Relaxed structures from a DFT study of these cases:
- a Ga vacancy with added H near the interface of amorphous SiO2 on amorphous InGaZnO4 (model 2)
- a Ga vacancy near the interface of amorphous SiO2 on amorphous InGaZnO4 (model 2)

They can include metastable forms and reference structures, such as a clean host or a free molecule. Learned potentials proposed many of the starting structures, and made any amorphous part.

A periodic cell (Ga19HIn20O150Si35Zn20, charge +2, net moment 2 μB), relaxed in r2SCAN:
245
Lattice="11 0 0 0 11 0 0 0 26.7144" pbc="T T T"
In 8.347 5.904 0.037
In 10.945 9.147 0.038
O 3.442 9.214 0.021
Zn 9.006 1.288 0.235
O 6.967 1.575 0.221
Zn 10.744 3.639 0.537
O 7.193 4.074 0.549
O 6.604 7 0.688
Zn 5.835 0.244 0.892
O 6.748 9.575 0.88
O 9.696 10.674 1.018
Ga 2.498 10.615 1.081
Zn 2.652 7.69 1.165
O 9.684 7.958 1.274
Zn 2.417 2.594 1.695
O 3.907 6.359 1.651
O 4.186 0.155 1.76
O 9.598 2.551 1.827
O 1.443 9.249 1.808
O 1.085 4.151 1.914
O 9.051 5.465 2.03
O 1.589 0.937 2.184
In 8.434 9.363 2.25
Zn 10.685 6.709 2.286
Zn 10.541 0.796 2.462
In 7.875 3.546 2.538
In 5.676 6.743 2.56
O 3.545 3.396 2.972
O 1.44 6.907 2.973
In 2.803 5.311 3.104
O 7.408 7.759 3.418
Ga 4.539 10.371 3.42
O 6.628 2.15 3.454
In 0.043 3.627 3.6
O 6.754 5.163 3.634
Ga 1.643 8.684 3.627
O 8.911 10.908 3.61
O 3.555 8.839 3.687
Ga 8.46 6.121 3.76
O 6.335 10.313 3.759
Zn 4.808 2.475 4.043
Zn 1.879 0.904 4.269
O 0.132 1.736 4.324
O 9.18 4.179 4.291
O 10.003 6.926 4.34
O 4.428 6.292 4.386
O 3.813 0.707 4.498
Ga 7.342 0.772 4.468
O 0.891 10.093 4.635
O 1.53 4.658 5
Zn 6.876 8.779 5.067
Zn 10.096 0.172 5.189
Ga 5.743 5.192 5.316
Ga 3.734 7.748 5.427
O 1.821 7.891 5.505
O 4.593 3.701 5.664
O 8.612 1.389 5.783
In 0.308 6.383 5.841
O 5.053 9.03 5.958
Ga 2.758 3.746 6.148
O 6.702 6.708 6.106
O 6.142 1.011 6.229
In 9.072 3.34 6.214
O 8.224 9.588 6.216
O 2.331 1.937 6.395
O 7.085 4.178 6.448
In 4.305 0.042 6.461
Ga 1.065 9.53 6.482
O 9.557 5.349 6.914
O 10.999 0.044 6.979
O 4.046 6.702 7
Zn 7.82 0.305 7.301
Zn 6.079 2.739 7.258
Ga 7.774 5.798 7.33
O 2.678 9.934 7.265
Zn 5.651 7.745 7.441
Ga 0.831 1.589 7.47
O 10.818 8.396 7.483
O 10.634 2.992 7.626
O 1.183 6.13 7.743
Ga 8.985 8.787 7.661
O 2.872 4.173 7.942
Ga 3.003 6.05 8.345
Zn 10.94 4.738 8.36
O 4.441 0.561 8.546
O 8.209 7.314 8.452
O 7.579 1.868 8.57
Zn 3.406 2.414 8.675
O 8.294 10.017 8.918
O 7.191 5.111 9.046
O 5.47 8.685 9.028
O 1.715 1.606 9.137
Ga 0.546 7.561 9.088
In 3.575 9.535 9.106
O 5.206 3.035 9.21
O 2.402 7.688 9.42
O 10.521 6.124 9.713
O 4.221 5.835 9.85
In 5.971 1.098 9.86
Ga 8.691 5.888 9.923
Ga 8.628 2.492 9.987
Ga 5.649 4.662 9.989
O 10.035 1.329 10.114
Zn 9.683 10.435 10.22
In 7.011 8.761 10.386
O 10.977 8.919 10.45
Ga 0.72 1.839 10.607
O 9.128 4.127 10.646
O 3.299 10.351 10.959
O 8.084 7.024 11.245
O 7.408 1.926 11.312
O 6.009 10.518 11.255
Ga 3.818 6.777 11.403
O 3.521 2.644 11.557
O 0.91 3.425 11.635
H 1.712 3.986 11.633
In 1.504 9.711 11.676
O 8.564 9.676 11.715
O 5.993 4.718 11.804
O 4.255 1.762 11.939
O 5.419 7.758 11.936
O 0.892 0.744 12.057
Zn 10.302 4.593 12.136
O 2.78 8.04 12.316
O 2.929 5.409 12.41
In 9.709 8.032 12.378
In 7.438 0.226 12.683
Zn 7.003 3.317 12.693
O 10.795 6.321 12.688
In 4.407 9.622 12.653
In 6.849 6.348 12.88
Zn 1.514 6.805 13.227
O 0.398 8.998 13.413
O 8.146 4.668 13.644
In 0.788 1.962 13.688
O 9.078 0.632 13.842
O 6.25 1.936 13.781
O 2.613 10.377 13.772
O 10.336 3.384 13.883
O 8.291 7.531 13.951
O 5.763 10.486 14.078
In 3.578 5.022 14.273
O 2.494 2.983 14.464
O 5.381 6.208 14.454
Si 1.306 9.825 14.508
Si 9.143 4.041 14.791
Si 5.738 0.908 14.912
O 0.336 0.113 14.969
O 2.241 6.429 15.141
Si 9.654 10.959 15.162
O 9.136 9.457 15.421
O 4.278 1.289 15.522
Si 8.254 8.103 15.468
O 8.227 3.01 15.623
O 4.099 8.167 15.71
Si 3.284 2.499 15.812
Si 5.406 7.219 15.762
O 6.665 8.205 15.812
O 1.552 8.913 15.806
O 9.855 5.006 15.891
O 4.151 3.928 16.097
Si 2.583 7.707 16.113
O 6.752 0.91 16.186
O 9.359 0.806 16.491
Si 8.066 1.756 16.629
O 8.835 7.207 16.659
O 2.263 2.194 16.982
O 5.307 6.168 16.999
Si 9.418 5.823 17.234
Si 4.832 4.694 17.442
O 2.552 7.444 17.686
O 6.026 3.779 17.942
O 8.064 2.293 18.146
O 8.319 4.976 18.058
O 0.444 0.828 18.265
O 10.599 6.195 18.261
Si 1.713 1.831 18.464
O 3.688 4.766 18.55
Si 7.497 3.72 18.645
O 1.252 3.198 19.183
Si 2.603 7.893 19.247
O 2.876 1.064 19.3
O 9.825 9.763 19.294
Si 10.758 0.085 19.539
O 3.064 9.421 19.465
Si 10.891 6.578 19.821
O 1.154 7.579 19.864
O 3.659 6.957 20.011
Si 3.828 5.364 20.073
O 7.447 3.759 20.247
Si 2.612 10.764 20.261
O 9.863 1.164 20.362
O 9.711 7.441 20.533
O 1.02 10.666 20.479
Si 1.25 3.952 20.623
O 5.306 5.141 20.599
O 0.173 5.169 20.59
Si 9.287 9.001 20.667
O 2.703 4.605 20.931
O 7.695 9.064 21.005
Si 6.498 4.418 21.39
O 0.999 2.809 21.736
O 3.304 10.978 21.69
Si 9.363 0.626 21.813
O 7.742 0.57 21.893
O 9.849 10.027 21.855
O 7.275 5.521 22.243
O 5.589 9.946 22.235
Si 7.183 10.056 22.211
O 5.829 3.255 22.282
O 10.003 1.573 22.949
Si 4.346 10.732 22.893
Si 0.438 2.305 23.157
O 9.57 5.052 23.36
O 8.769 7.465 23.36
O 4.903 1.115 23.52
Si 8.209 5.939 23.494
Si 5.285 2.669 23.662
O 7.762 9.784 23.708
O 1.35 1.274 24.034
O 3.685 9.884 24.099
O 3.917 3.408 24.194
O 0.458 3.565 24.157
O 0.898 6.094 24.256
Si 10.74 4.971 24.444
Si 8.805 8.73 24.371
O 6.435 2.912 24.79
O 3.198 7.382 24.81
O 10.231 9.266 24.834
O 7.497 5.691 24.895
Si 3.917 8.773 25.252
Si 2.005 6.443 25.383
O 5.522 8.538 25.391
Si 1.147 1.354 25.648
Si 3.416 3.594 25.715
O 8.092 8.232 25.776
O 2.68 5.015 25.91
O 10.185 4.997 25.994
O 10.73 1.951 26.163
O 2.346 2.415 26.258
O 1.421 10.899 26.289
Si 6.326 3.017 26.401
Si 6.655 8.355 26.505
O 1.255 7.235 26.585
O 4.711 3.266 26.689

A periodic cell (Ga19HIn20O150Si35Zn20, charge +2, net moment 2 μB), relaxed in r2SCAN:
245
Lattice="11 0 0 0 11 0 0 0 26.7144" pbc="T T T"
O 3.439 9.125 0.001
In 10.944 9.065 0.032
In 8.396 5.897 0.101
Zn 9.014 1.204 0.216
O 6.973 1.551 0.205
Zn 10.74 3.562 0.543
O 7.179 4.055 0.597
O 6.621 6.972 0.708
Zn 5.843 0.217 0.859
O 6.735 9.535 0.867
Ga 2.505 10.531 1.046
O 9.689 10.581 1.016
Zn 2.672 7.595 1.158
O 9.666 7.846 1.264
O 4.204 0.044 1.732
Zn 2.39 2.525 1.68
O 3.927 6.261 1.692
O 9.597 2.458 1.806
O 1.453 9.169 1.795
O 1.08 4.075 1.933
O 9.079 5.373 2.078
O 1.607 0.847 2.153
In 8.401 9.272 2.244
Zn 10.679 6.636 2.334
Zn 10.555 0.713 2.436
In 7.898 3.447 2.542
In 5.707 6.628 2.576
O 1.456 6.825 2.938
O 3.472 3.275 3.049
In 2.797 5.227 3.134
O 6.657 2.011 3.418
O 7.44 7.622 3.447
Ga 4.575 10.203 3.363
In 0.072 3.548 3.642
Ga 1.663 8.572 3.611
O 8.933 10.797 3.611
O 6.769 5.049 3.661
O 3.57 8.688 3.688
O 6.375 10.138 3.693
Ga 8.502 6.003 3.815
Zn 4.829 2.309 3.931
Zn 1.907 0.785 4.225
O 0.138 1.615 4.266
O 9.191 4.07 4.31
O 3.861 0.551 4.424
Ga 7.365 0.62 4.437
O 10.053 6.772 4.43
O 4.417 6.139 4.455
O 0.956 9.967 4.632
O 1.55 4.566 5.039
Zn 6.873 8.645 5.085
Zn 10.108 0.09 5.178
Ga 5.776 5.065 5.326
Ga 3.724 7.607 5.464
O 4.679 3.498 5.647
O 1.816 7.721 5.555
O 8.614 1.312 5.79
Ga 2.791 3.509 6.028
O 5.042 8.888 5.952
O 6.176 0.746 6.099
In 0.268 6.271 6.065
In 9.149 3.26 6.237
O 6.659 6.596 6.169
O 8.273 9.452 6.167
O 2.366 1.706 6.252
In 4.271 10.913 6.405
O 7.131 4.079 6.476
Ga 1.1 9.401 6.469
Zn 6.126 2.508 6.927
O 0.003 10.894 6.941
O 9.562 5.264 7.029
O 3.985 6.641 7.132
Zn 7.82 0.19 7.275
O 2.694 9.799 7.302
Ga 0.892 1.421 7.408
O 10.849 2.93 7.39
Ga 7.741 5.686 7.384
Zn 5.615 7.665 7.502
O 10.902 8.262 7.516
Ga 9.079 8.717 7.612
O 2.899 3.978 7.803
O 1.11 6.052 8.136
Ga 2.937 5.767 8.294
O 4.49 0.583 8.442
O 8.285 7.26 8.429
O 7.397 1.842 8.47
Zn 10.985 4.441 8.656
Zn 3.376 2.319 8.761
O 8.376 9.976 8.832
O 5.48 8.748 9.009
O 1.715 1.409 9.088
O 6.884 5.355 9.1
In 3.586 9.652 9.175
Ga 0.665 7.702 9.282
O 4.972 2.97 9.665
O 10.007 1.432 9.834
Ga 8.58 2.559 9.766
O 9.25 4.262 9.774
O 2.569 7.738 9.758
In 5.923 1.156 9.899
Ga 8.674 6.034 9.878
O 3.886 5.503 10.015
Ga 5.626 4.589 10.149
Zn 9.81 10.528 10.06
O 10.451 6.7 10.28
In 7.079 8.807 10.302
O 0.341 9.348 10.262
Ga 0.633 2.13 10.403
O 0.94 3.934 10.411
H 3.304 4.922 10.551
O 3.421 10.588 11.004
O 7.532 2.068 11.239
O 6.144 10.563 11.224
O 7.955 7.05 11.255
Ga 3.514 7.176 11.374
Zn 0.355 5.26 11.58
O 8.708 9.704 11.578
O 5.278 7.795 11.803
In 1.531 10.191 11.777
O 0.778 1.173 11.942
O 3.214 2.826 11.861
O 5.957 4.719 11.943
O 4.028 2.014 12.228
In 9.702 7.996 12.316
O 2.723 5.792 12.389
In 7.58 0.302 12.577
O 2.766 8.495 12.579
In 4.553 9.71 12.575
Zn 7.12 3.361 12.758
In 6.78 6.385 12.909
O 10.886 6.431 12.942
O 0.321 9.211 13.428
Zn 1.466 7.291 13.506
O 6.36 1.857 13.635
O 8.163 4.658 13.765
O 2.163 0.027 13.884
In 0.883 1.888 13.872
O 10.375 3.212 13.888
O 8.24 7.595 13.899
O 8.855 0.392 14.088
O 5.657 10.505 14.099
In 3.447 5.214 14.215
O 5.277 6.371 14.439
O 2.448 3.272 14.519
Si 1.097 10.052 14.612
Si 5.699 0.974 14.817
Si 9.253 3.953 14.787
O 2.242 6.613 15.236
O 0.086 0.164 15.267
O 4.24 1.516 15.283
Si 9.468 10.815 15.421
Si 8.233 7.999 15.477
O 9.253 9.234 15.643
O 8.362 2.922 15.696
O 4.103 8.38 15.737
Si 3.313 2.704 15.79
Si 5.365 7.374 15.758
O 6.666 8.298 15.786
O 1.588 9.086 15.785
O 10.012 4.895 15.901
O 4.186 4.096 16.11
O 6.565 1.045 16.178
Si 2.612 7.903 16.173
O 8.612 6.899 16.569
Si 7.934 1.738 16.703
O 9.04 0.572 16.759
O 2.346 2.256 16.972
O 5.23 6.362 17.012
Si 9.5 5.715 17.207
Si 4.843 4.865 17.45
O 2.563 7.639 17.735
O 6.113 4.061 17.932
O 0.475 0.905 18.242
O 7.848 2.255 18.22
O 8.599 4.808 18.184
O 10.64 6.351 18.166
Si 1.756 1.9 18.444
O 3.713 4.859 18.578
Si 7.512 3.75 18.7
O 1.275 3.26 19.16
O 2.903 1.141 19.313
Si 2.613 7.99 19.317
O 9.877 9.819 19.264
Si 10.77 0.168 19.514
O 3.075 9.508 19.572
Si 10.888 6.645 19.758
O 1.16 7.63 19.898
O 3.674 7.035 20.047
Si 3.813 5.437 20.11
O 9.833 1.216 20.331
O 7.403 3.799 20.297
Si 2.618 10.874 20.311
O 0.126 5.214 20.505
O 9.695 7.49 20.471
O 1.021 10.801 20.497
Si 1.22 4.016 20.598
Si 9.296 9.054 20.617
O 5.258 5.179 20.7
O 2.652 4.697 20.934
O 7.701 9.116 20.954
Si 6.452 4.42 21.446
O 3.309 0.09 21.744
O 0.972 2.877 21.723
Si 9.357 0.66 21.786
O 9.85 10.065 21.82
O 7.74 0.597 21.902
O 5.589 9.97 22.21
Si 7.187 10.075 22.186
O 5.796 3.213 22.294
O 7.225 5.491 22.339
O 10.011 1.588 22.928
Si 4.361 10.739 22.916
Si 0.448 2.312 23.139
O 9.552 5.007 23.397
O 8.767 7.432 23.371
Si 8.203 5.912 23.549
O 4.946 1.077 23.618
Si 5.29 2.647 23.694
O 7.768 9.762 23.677
O 1.358 1.26 24.003
O 3.698 9.836 24.084
O 3.91 3.372 24.209
O 0.467 3.536 24.183
O 0.882 6.06 24.253
Si 8.802 8.712 24.36
Si 10.733 4.932 24.467
O 6.441 2.947 24.809
O 3.196 7.325 24.772
O 10.232 9.237 24.828
O 7.529 5.689 24.972
Si 3.92 8.71 25.225
Si 2.004 6.399 25.364
O 5.521 8.464 25.375
Si 1.151 1.3 25.62
Si 3.409 3.554 25.727
O 8.092 8.239 25.775
O 2.675 4.978 25.917
O 10.205 4.953 26.027
O 10.733 1.88 26.152
O 2.341 2.369 26.257
O 1.438 10.842 26.252
Si 6.328 3.007 26.421
Si 6.651 8.311 26.496
O 1.267 7.192 26.572
O 4.704 3.228 26.71

A periodic cell (Ga19HIn20O150Si35Zn20, charge +2, net moment 2 μB), relaxed in r2SCAN:
245
Lattice="11 0 0 0 11 0 0 0 26.7144" pbc="T T T"
O 3.456 9.124 -0.002
In 10.955 9.066 0.037
In 8.418 5.902 0.105
Zn 9.027 1.202 0.216
O 6.984 1.553 0.196
Zn 10.748 3.561 0.543
O 7.196 4.057 0.595
O 6.64 6.976 0.701
Zn 5.858 0.221 0.86
O 6.752 9.54 0.859
Ga 2.52 10.53 1.044
O 9.699 10.579 1.019
Zn 2.689 7.596 1.156
O 9.677 7.844 1.265
O 4.22 0.039 1.726
Zn 2.4 2.52 1.67
O 3.953 6.261 1.661
O 9.606 2.45 1.789
O 1.46 9.17 1.783
O 1.095 4.072 1.925
O 1.618 0.846 2.145
O 9.106 5.369 2.071
Zn 10.7 6.632 2.33
In 8.408 9.271 2.251
Zn 10.564 0.715 2.438
In 7.919 3.445 2.542
In 5.728 6.627 2.565
O 1.481 6.823 2.918
O 3.505 3.28 3.008
In 2.826 5.226 3.106
O 6.68 2.002 3.409
O 7.467 7.619 3.45
Ga 4.596 10.192 3.357
In 0.108 3.551 3.648
O 6.796 5.049 3.643
Ga 1.667 8.57 3.599
O 8.944 10.8 3.616
O 3.576 8.683 3.665
O 6.399 10.124 3.674
Ga 8.53 6.001 3.812
Zn 4.843 2.3 3.894
Zn 1.919 0.777 4.214
O 0.143 1.614 4.257
O 9.22 4.065 4.298
O 3.883 0.549 4.401
Ga 7.376 0.611 4.438
O 4.44 6.145 4.41
O 10.091 6.754 4.429
O 0.967 9.969 4.613
O 1.594 4.564 5.028
Zn 6.885 8.635 5.1
Zn 10.107 0.087 5.179
Ga 5.789 5.077 5.301
Ga 3.734 7.61 5.431
O 1.815 7.728 5.537
O 4.705 3.498 5.608
O 8.621 1.32 5.814
O 5.043 8.901 5.931
Ga 2.826 3.5 6.025
O 6.187 0.725 6.075
In 0.317 6.239 6.065
O 2.385 1.698 6.196
In 9.191 3.269 6.231
O 6.652 6.606 6.155
O 8.285 9.459 6.185
O 7.16 4.082 6.428
In 4.271 10.934 6.395
Ga 1.113 9.391 6.455
Zn 6.144 2.509 6.843
O 0.017 10.884 6.915
O 9.582 5.271 7.023
O 3.982 6.623 7.055
Zn 7.812 0.187 7.291
Ga 0.912 1.418 7.344
O 10.937 2.974 7.336
O 2.702 9.819 7.282
Ga 7.737 5.684 7.356
Zn 5.565 7.666 7.503
O 10.918 8.271 7.557
Ga 9.084 8.711 7.63
O 2.991 3.943 7.8
O 1.211 6.031 8.119
Ga 3.047 5.719 8.313
O 4.473 0.652 8.439
O 7.291 1.853 8.45
O 8.267 7.247 8.398
Zn 10.998 4.465 8.677
Zn 3.337 2.359 8.875
O 8.37 9.962 8.863
O 1.717 1.319 9.038
O 5.444 8.815 8.973
O 6.904 5.274 9.074
In 3.568 9.755 9.17
Ga 0.637 7.62 9.266
O 9.935 1.374 9.564
Ga 8.537 2.538 9.682
O 9.24 4.198 9.739
Ga 8.637 5.97 9.826
O 2.436 7.972 9.846
In 5.87 1.241 9.926
O 4.853 3.016 9.899
O 4.051 5.839 9.891
Ga 5.504 4.708 10.143
O 10.479 6.459 10.135
Zn 9.735 10.55 10.187
Ga 0.537 1.997 10.269
In 7.041 8.866 10.266
O 0.895 3.764 10.43
O 0.025 9.077 10.53
O 3.331 10.662 11.031
O 7.61 2.046 11.236
Ga 3.525 7.114 11.239
O 8.001 7.115 11.158
O 6.076 10.625 11.216
Zn 0.406 5.188 11.522
O 0.358 0.807 11.685
O 8.586 9.742 11.69
In 1.505 9.974 11.748
O 5.293 7.875 11.763
O 6.084 4.794 11.912
O 2.894 2.373 12.136
In 9.747 7.986 12.194
O 3.864 3.019 12.445
O 2.722 5.831 12.382
In 4.53 9.758 12.536
In 7.519 0.336 12.609
O 2.822 8.477 12.604
Zn 7.255 3.437 12.678
O 10.919 6.407 12.835
In 6.699 6.557 12.755
Zn 1.482 7.241 13.48
In 0.097 1.338 13.611
O 6.396 1.952 13.59
O 0.309 9.078 13.55
O 8.505 4.427 13.733
O 1.895 0.068 13.816
O 8.273 7.419 13.837
O 9.077 0.444 14.026
O 5.627 10.631 14.081
In 3.53 5.313 14.165
O 10.854 3.207 14.259
O 5.342 6.369 14.429
H 1.269 3.556 14.618
Si 5.614 1.134 14.743
O 2.303 3.579 14.688
Si 1.07 9.978 14.687
Si 9.465 3.872 14.892
O 4.106 1.676 15.047
O 2.28 6.638 15.247
Si 8.247 7.858 15.396
Si 9.412 10.695 15.449
O 9.228 9.12 15.494
O 0.024 10.996 15.472
O 8.621 2.76 15.741
O 6.715 8.273 15.718
Si 3.245 2.792 15.801
Si 5.423 7.345 15.764
O 4.177 8.356 15.785
O 1.731 9.14 15.858
O 10.119 4.876 16.003
O 6.403 1.313 16.148
O 4.235 4.091 16.119
Si 2.68 7.893 16.207
O 8.612 6.824 16.554
O 8.718 0.33 16.724
Si 7.877 1.707 16.708
O 2.36 2.247 16.991
O 5.333 6.325 17.011
Si 9.527 5.702 17.265
Si 4.896 4.843 17.458
O 2.614 7.603 17.766
O 6.151 4.02 17.957
O 7.881 2.216 18.227
O 8.632 4.769 18.219
O 10.629 6.393 18.22
O 0.454 0.921 18.257
Si 1.75 1.901 18.459
O 3.754 4.87 18.574
Si 7.545 3.708 18.732
O 1.286 3.272 19.165
O 2.9 1.137 19.315
Si 2.652 7.983 19.342
O 9.883 9.821 19.284
Si 10.777 0.168 19.538
O 3.108 9.506 19.582
Si 10.918 6.664 19.808
O 1.195 7.642 19.923
Si 3.854 5.429 20.114
O 3.708 7.028 20.08
O 7.439 3.748 20.325
Si 2.634 10.87 20.319
O 9.845 1.222 20.35
O 0.167 5.226 20.531
O 9.732 7.506 20.529
O 1.037 10.788 20.498
Si 1.252 4.017 20.611
Si 9.312 9.066 20.649
O 5.309 5.162 20.677
O 2.695 4.68 20.932
O 7.717 9.125 20.971
Si 6.48 4.399 21.457
O 3.323 0.098 21.748
O 0.996 2.871 21.723
Si 9.365 0.675 21.809
O 9.867 10.083 21.842
O 7.748 0.607 21.914
O 5.6 9.976 22.215
Si 7.197 10.084 22.202
O 5.798 3.205 22.296
O 7.251 5.478 22.34
O 10.021 1.612 22.94
Si 4.371 10.741 22.926
Si 0.468 2.319 23.146
O 9.579 5.018 23.392
O 8.772 7.439 23.365
O 4.957 1.076 23.63
Si 8.226 5.913 23.551
Si 5.299 2.647 23.703
O 7.784 9.771 23.687
O 1.373 1.259 24
O 3.705 9.831 24.082
O 3.919 3.374 24.207
O 0.497 3.548 24.179
O 0.904 6.069 24.246
Si 8.818 8.714 24.364
Si 10.757 4.941 24.467
O 6.455 2.955 24.806
O 3.22 7.321 24.769
O 10.251 9.234 24.827
O 7.554 5.688 24.973
Si 3.937 8.708 25.226
Si 2.022 6.402 25.364
O 5.541 8.469 25.367
Si 1.166 1.298 25.62
Si 3.421 3.556 25.728
O 8.109 8.238 25.773
O 2.685 4.978 25.915
O 10.226 4.957 26.023
O 10.745 1.88 26.14
O 1.454 10.84 26.247
O 2.355 2.368 26.252
Si 6.344 3.012 26.421
Si 6.668 8.315 26.493
O 1.283 7.197 26.566
O 4.718 3.231 26.704

A periodic cell (Ga19HIn20O150Si35Zn20, charge +2, net moment 2 μB), relaxed in r2SCAN:
245
Lattice="11 0 0 0 11 0 0 0 26.7144" pbc="T T T"
In 8.354 5.907 0.049
In 10.941 9.133 0.036
O 3.434 9.196 0.023
Zn 9.009 1.274 0.233
O 6.969 1.573 0.216
Zn 10.744 3.627 0.532
O 7.191 4.072 0.555
O 6.603 6.995 0.692
Zn 5.837 0.244 0.887
O 6.74 9.568 0.883
O 9.693 10.658 1.02
Ga 2.495 10.598 1.08
Zn 2.649 7.67 1.165
O 9.677 7.936 1.268
Zn 2.413 2.574 1.694
O 3.908 6.339 1.654
O 4.19 0.132 1.755
O 9.6 2.537 1.824
O 1.438 9.233 1.809
O 1.088 4.133 1.911
O 9.058 5.447 2.04
O 1.594 0.916 2.186
In 8.426 9.345 2.249
Zn 10.681 6.699 2.297
Zn 10.543 0.775 2.462
In 7.875 3.525 2.537
In 5.679 6.718 2.563
O 3.531 3.368 2.99
O 1.442 6.889 2.965
In 2.8 5.29 3.101
O 6.636 2.117 3.445
O 7.415 7.729 3.422
Ga 4.546 10.337 3.408
In 0.035 3.604 3.591
O 6.755 5.136 3.632
Ga 1.644 8.661 3.627
O 8.912 10.879 3.614
O 3.557 8.808 3.687
Ga 8.467 6.095 3.772
O 6.341 10.279 3.758
Zn 4.817 2.437 4.025
Zn 1.878 0.884 4.286
O 0.119 1.708 4.307
O 9.178 4.156 4.296
O 4.428 6.256 4.39
O 10.013 6.893 4.359
O 3.823 0.672 4.486
Ga 7.345 0.743 4.473
O 0.9 10.064 4.644
O 1.525 4.63 5.001
Zn 6.892 8.753 5.071
Zn 10.098 0.142 5.19
Ga 5.75 5.156 5.312
Ga 3.736 7.715 5.425
O 1.823 7.853 5.509
O 4.604 3.654 5.661
O 8.618 1.361 5.788
In 0.318 6.352 5.873
O 5.058 8.994 5.954
Ga 2.755 3.665 6.1
O 6.707 6.676 6.103
O 6.151 0.972 6.217
In 9.09 3.311 6.216
O 8.246 9.552 6.222
O 2.305 1.864 6.345
In 4.311 0.007 6.445
O 7.099 4.15 6.444
Ga 1.066 9.497 6.489
O 9.579 5.324 6.926
O 10.996 0.007 6.98
O 4.048 6.673 7.007
Zn 6.083 2.706 7.242
Zn 7.83 0.277 7.309
Ga 7.784 5.771 7.327
O 2.688 9.88 7.269
Zn 5.66 7.715 7.434
Ga 0.831 1.548 7.484
O 10.85 8.364 7.521
O 10.671 2.984 7.604
Ga 9.01 8.76 7.673
O 1.215 6.137 7.81
O 2.843 4.093 7.892
Ga 3.028 5.934 8.311
Zn 10.942 4.715 8.391
O 8.232 7.279 8.442
O 4.453 0.542 8.529
O 7.566 1.857 8.556
Zn 3.392 2.375 8.697
O 8.299 9.989 8.919
O 7.172 5.104 9.041
O 5.456 8.649 9.02
O 1.72 1.54 9.139
Ga 0.575 7.533 9.149
In 3.595 9.565 9.105
O 5.181 3.022 9.209
O 2.47 7.642 9.582
O 10.528 6.104 9.745
O 4.16 5.738 9.847
In 5.968 1.117 9.864
Ga 8.678 5.875 9.928
O 10.04 1.315 10.02
Ga 8.637 2.481 9.97
Ga 5.644 4.642 9.992
Zn 9.692 10.436 10.226
In 6.992 8.776 10.38
O 10.98 8.892 10.463
Ga 0.706 1.853 10.609
O 9.159 4.118 10.601
O 3.29 10.284 10.975
Ga 3.658 6.963 11.169
O 8.044 7.027 11.227
O 5.991 10.532 11.245
O 7.413 1.943 11.299
O 3.994 1.727 11.75
O 1.012 3.325 11.677
In 1.482 9.711 11.71
O 8.554 9.684 11.709
O 6 4.712 11.789
O 5.341 7.775 11.842
O 0.776 0.666 12.03
O 3.914 2.902 12.023
Zn 10.519 4.577 11.98
H 2.385 4.659 11.975
O 2.848 5.43 12.379
O 2.749 8.022 12.407
In 9.661 8.02 12.364
In 7.411 0.24 12.671
Zn 7.026 3.331 12.701
O 10.78 6.326 12.661
In 4.388 9.615 12.682
In 6.773 6.364 12.849
Zn 1.367 6.995 13.377
In 0.779 2.095 13.522
O 0.385 8.957 13.476
O 6.192 1.933 13.717
O 8.037 4.723 13.687
O 9.018 0.684 13.836
O 10.285 3.458 13.838
O 2.578 10.393 13.769
O 8.228 7.552 13.922
O 5.731 10.493 14.088
In 3.483 5.082 14.319
O 5.263 6.268 14.416
O 2.453 3.089 14.484
Si 1.268 9.882 14.532
Si 9.108 4.099 14.759
O 0.288 0.156 14.937
Si 5.698 0.94 14.884
Si 9.618 0 15.138
O 2.184 6.506 15.17
Si 8.215 8.134 15.438
O 9.092 9.489 15.37
O 4.228 1.332 15.468
O 8.226 3.042 15.608
Si 5.356 7.254 15.748
O 4.064 8.222 15.737
Si 3.25 2.542 15.808
O 6.624 8.223 15.782
O 9.825 5.061 15.868
O 1.532 8.997 15.854
O 4.123 3.962 16.113
O 6.7 0.98 16.165
Si 2.551 7.783 16.154
O 9.306 0.81 16.487
Si 8.038 1.794 16.609
O 8.803 7.254 16.64
O 2.249 2.208 16.985
O 5.278 6.194 16.976
Si 9.389 5.867 17.213
Si 4.809 4.728 17.45
O 2.529 7.478 17.715
O 6.005 3.82 17.951
O 8.298 5.017 18.046
O 8.04 2.33 18.128
O 10.572 6.238 18.245
O 0.424 0.84 18.266
Si 1.693 1.844 18.463
Si 7.483 3.757 18.636
O 3.669 4.809 18.561
O 1.233 3.212 19.18
O 2.855 1.082 19.307
Si 2.579 7.915 19.281
O 9.813 9.774 19.295
Si 10.736 0.101 19.541
O 3.04 9.442 19.496
Si 10.861 6.593 19.812
O 1.128 7.59 19.884
O 3.638 6.98 20.041
Si 3.804 5.385 20.092
O 7.435 3.793 20.239
Si 2.589 10.792 20.279
O 9.832 1.174 20.362
O 9.68 7.45 20.528
O 0.997 10.696 20.492
Si 1.221 3.965 20.618
O 5.278 5.15 20.625
O 0.139 5.177 20.57
Si 9.265 9.012 20.664
O 2.67 4.624 20.935
O 7.673 9.077 21.001
Si 6.484 4.427 21.394
O 3.285 0.006 21.707
O 0.972 2.822 21.733
Si 9.342 0.633 21.816
O 7.722 0.578 21.905
O 9.827 10.034 21.855
O 5.569 9.952 22.234
Si 7.163 10.062 22.214
O 5.83 3.247 22.278
O 7.258 5.523 22.259
Si 4.333 10.74 22.902
O 9.99 1.574 22.953
Si 0.426 2.306 23.156
O 9.562 5.051 23.363
O 8.761 7.465 23.363
O 4.902 1.115 23.537
Si 8.201 5.939 23.503
Si 5.287 2.67 23.663
O 7.744 9.781 23.709
O 1.343 1.272 24.026
O 3.676 9.884 24.106
O 3.919 3.411 24.192
O 0.45 3.561 24.162
O 0.892 6.088 24.253
Si 10.733 4.967 24.445
Si 8.794 8.733 24.371
O 6.438 2.919 24.79
O 3.194 7.375 24.802
O 10.22 9.27 24.834
O 7.499 5.694 24.909
Si 3.911 8.765 25.251
Si 2.002 6.436 25.377
O 5.515 8.53 25.392
Si 1.147 1.344 25.642
Si 3.415 3.589 25.713
O 8.085 8.235 25.779
O 2.676 5.009 25.908
O 10.184 4.994 25.998
O 10.731 1.939 26.162
O 2.347 2.406 26.253
O 1.422 10.889 26.285
Si 6.327 3.017 26.401
Si 6.648 8.349 26.507
O 1.252 7.229 26.58
O 4.71 3.261 26.689
